Relaxed crystal structures

Mg2IrH7 (R-3m), relaxed in r2SCAN:
{"group": "R-3m", "cell": {"a": 4.585, "c": 16.665}, "sites": [["Ir", "3a", 0, 0, 0], ["Mg", "6c", 0, 0, 0.3933], ["H", "3b", 0, 0, 0.5], ["H", "18h", 0.1643, -0.1643, -0.0609]]}

Mg2CrH8 (I-42m), relaxed in PBEsol:
{"group": "I-42m", "cell": {"a": 4.913, "c": 6.724}, "sites": [["Cr", "2a", 0, 0, 0], ["Mg", "4d", 0, 0.5, 0.25], ["H", "8i", 0.1221, 0.1221, 0.1996], ["H", "8i", 0.2294, 0.2294, -0.0531]]}

Mg2MnH7 (Pmmn), relaxed in r2SCAN:
{"group": "Pmmn", "origin": 2, "cell": {"a": 4.641, "b": 6.676, "c": 4.661}, "sites": [["Mg", "4e", 0.25, 0.5053, 0.2256], ["Mn", "2a", 0.25, 0.25, 0.7493], ["H", "2a", 0.25, 0.25, 0.4249], ["H", "4e", 0.25, 0.0087, 0.7422], ["H", "4f", 0.0332, 0.25, 0.012], ["H", "4f", 0.5519, 0.25, 0.6115]]}

MgFeBeH6 (R3), relaxed in r2SCAN:
{"group": "R3", "cell": {"a": 4.178, "c": 12.325}, "sites": [["Fe", "3a", 0, 0, 0], ["Mg", "3a", 0, 0, 0.7901], ["Be", "3a", 0, 0, 0.3227], ["H", "9b", 0.2325, 0.3298, 0.0776], ["H", "9b", -0.2982, -0.317, -0.0722]]}

MgVMnH6 (F-43m), relaxed in r2SCAN:
{"group": "F-43m", "cell": {"a": 6.271}, "sites": [["Mn", "4a", 0, 0, 0], ["Mg", "4c", 0.25, 0.25, 0.25], ["V", "4d", 0.75, 0.75, 0.75], ["H", "24f", 0.2539, 0, 0]]}

LiMgFeH7 (Pmn21), relaxed in r2SCAN:
{"group": "Pmn2_1", "cell": {"a": 4.556, "b": 4.586, "c": 6.57}, "sites": [["Fe", "2a", 0, 0.7464, 0.25], ["Mg", "2a", 0, 0.2445, 0.501], ["Li", "2a", 0, 0.1909, 0.9826], ["H", "2a", 0, 0.4304, 0.2176], ["H", "2a", 0, 0.7417, 0.4864], ["H", "2a", 0, 0.7525, 0.0131], ["H", "4b", 0.2149, 0.003, 0.2497], ["H", "4b", 0.2938, 0.6024, 0.2653]]}

Mg3Fe2H14 (Pm), relaxed in r2SCAN:
{"group": "Pm", "cell": {"a": 4.637, "b": 4.512, "c": 6.559, "beta": 88.98}, "sites": [["Fe", "1a", 0.746, 0, 0.25], ["Fe", "1b", 0.2596, 0.5, 0.7736], ["Mg", "1a", 0.1686, 0, 0.5303], ["Mg", "1b", 0.7514, 0.5, 0.016], ["Mg", "1a", 0.2433, 0, 1.0098], ["H", "1a", 0.4288, 0, 0.2831], ["H", "1a", 0.7561, 0, 0.4839], ["H", "1a", 0.7071, 0, 0.0152], ["H", "2c", -0.0054, 0.2207, 0.2388], ["H", "2c", 0.6379, 0.3047, 0.2939], ["H", "1b", 0.5431, 0.5, 0.6711], ["H", "1b", 0.3014, 0.5, 1.0092], ["H", "1b", 0.1865, 0.5, 0.5455], ["H", "2c", 1.0105, 0.273, 0.7932], ["H", "2c", 0.4532, 0.2324, 0.7515]]}

LiMgFeH7 (C2221), relaxed in r2SCAN:
{"group": "C222_1", "cell": {"a": 6.303, "b": 6.583, "c": 6.559}, "sites": [["Li", "4b", 0, 0.2117, 0.25], ["Mg", "4b", 0, 0.7603, 0.25], ["Fe", "4a", 0.7434, 0, 0], ["H", "4a", 0.9876, 0, 0], ["H", "8c", 0.0357, 0.3993, 0.0257], ["H", "8c", 0.2148, 0.2277, 0.4963], ["H", "8c", 0.2455, 0.4952, 0.7632]]}
